Relaxed structures: Pm-3m PdCu3(100) on P4/nmm BiOF(001)

1 cell of PdCu3(100) on 1 of BiOF(001), with [001] along [100]; the film is strained by +1.7% and +1.7% in the plane and −2.3% along its normal. The learned potential PET-MAD placed the film on the substrate, for up to three pairs of terminations. DFT then relaxed up to 6 Å on each side of the interface, with the rest of the substrate held and the rest of the film rigid, and the same atoms of each slab alone.

The interface (6 Bi, 12 Cu, 6 F, 6 O and 4 Pd atoms), relaxed in r2SCAN+rVV10:
34
Lattice="3.7289 0 0 0 3.7289 0 0 0 44.8" pbc="T T F"
F 2.001 0.173 6.919
Bi 3.627 1.746 7.743
O 1.844 1.847 9.052
O 3.713 3.707 9.051
Bi 1.819 3.669 10.339
F 0.049 1.937 11.213
F 1.864 0 13.093
Bi 0 1.864 13.943
O 0 0 15.24
O 1.864 1.864 15.24
Bi 1.864 0 16.537
F 0 1.864 17.387
F 1.868 0.008 19.268
Bi 3.724 1.861 20.132
O 1.861 1.863 21.426
O 3.724 3.727 21.426
Bi 1.861 0 22.711
F 3.722 1.861 23.465
Cu 3.719 1.86 25.583
Cu 1.855 3.724 25.677
Cu 1.854 1.86 27.37
Pd 3.719 3.724 27.374
Cu 3.719 1.859 29.166
Cu 1.854 3.724 29.17
Cu 1.854 1.859 30.965
Pd 3.719 3.724 30.965
Cu 3.719 1.859 32.755
Cu 1.854 3.724 32.755
Cu 1.852 1.859 34.514
Pd 3.719 3.724 34.518
Cu 3.712 1.86 36.299
Cu 1.852 3.726 36.299
Cu 1.848 1.861 37.936
Pd 3.714 3.725 38.095

The slab of P4/nmm BiOF(001) alone (6 Bi, 6 F and 6 O atoms), relaxed in r2SCAN+rVV10:
18
Lattice="3.7289 0 0 0 3.7289 0 0 0 30.24" pbc="T T F"
F 2.001 0.173 6.799
Bi 3.627 1.746 7.623
O 1.844 1.847 8.932
O 3.713 3.707 8.931
Bi 1.819 3.669 10.219
F 0.049 1.937 11.093
F 1.864 0 12.973
Bi 0 1.864 13.822
O 0 0 15.12
O 1.864 1.864 15.12
Bi 1.864 0 16.417
F 0 1.864 17.267
F 1.934 0.079 19.153
Bi 3.674 1.802 20.017
O 1.848 1.839 21.312
O 3.708 3.71 21.31
Bi 1.764 3.6 22.614
F 0.124 2.054 23.441

The strained slab of Pm-3m PdCu3(100) alone (12 Cu and 4 Pd atoms), relaxed in r2SCAN+rVV10:
16
Lattice="3.7289 0 0 0 3.7289 0 0 0 25.6" pbc="T T F"
Cu 3.718 1.858 6.539
Cu 1.854 3.722 6.539
Cu 1.854 1.857 8.272
Pd 3.719 3.722 8.27
Cu 3.719 1.858 10.065
Cu 1.855 3.721 10.065
Cu 1.855 1.858 11.867
Pd 3.719 3.722 11.867
Cu 3.719 1.858 13.657
Cu 1.855 3.722 13.657
Cu 1.853 1.858 15.416
Pd 3.719 3.722 15.42
Cu 3.713 1.858 17.201
Cu 1.852 3.725 17.201
Cu 1.849 1.859 18.838
Pd 3.715 3.723 18.997

The strained slab of Pm-3m PdCu3(100) alone (12 Cu and 4 Pd atoms), relaxed in r2SCAN+rVV10:
16
Lattice="3.7289 0 0 0 3.7289 0 0 0 25.6" pbc="T T F"
Pd 1.915 0.002 6.582
Cu 0.05 1.866 6.701
Cu 0.051 0.002 8.365
Cu 1.915 1.867 8.365
Pd 1.916 0.003 10.165
Cu 0.052 1.867 10.157
Cu 0.052 0.003 11.94
Cu 1.917 1.868 11.94
Pd 1.917 0.003 13.73
Cu 0.052 1.868 13.73
Cu 0.05 0.003 15.492
Cu 1.914 1.868 15.492
Pd 1.913 0.002 17.277
Cu 0.048 1.867 17.271
Cu 0.049 0.002 18.998
Cu 1.911 1.867 18.997
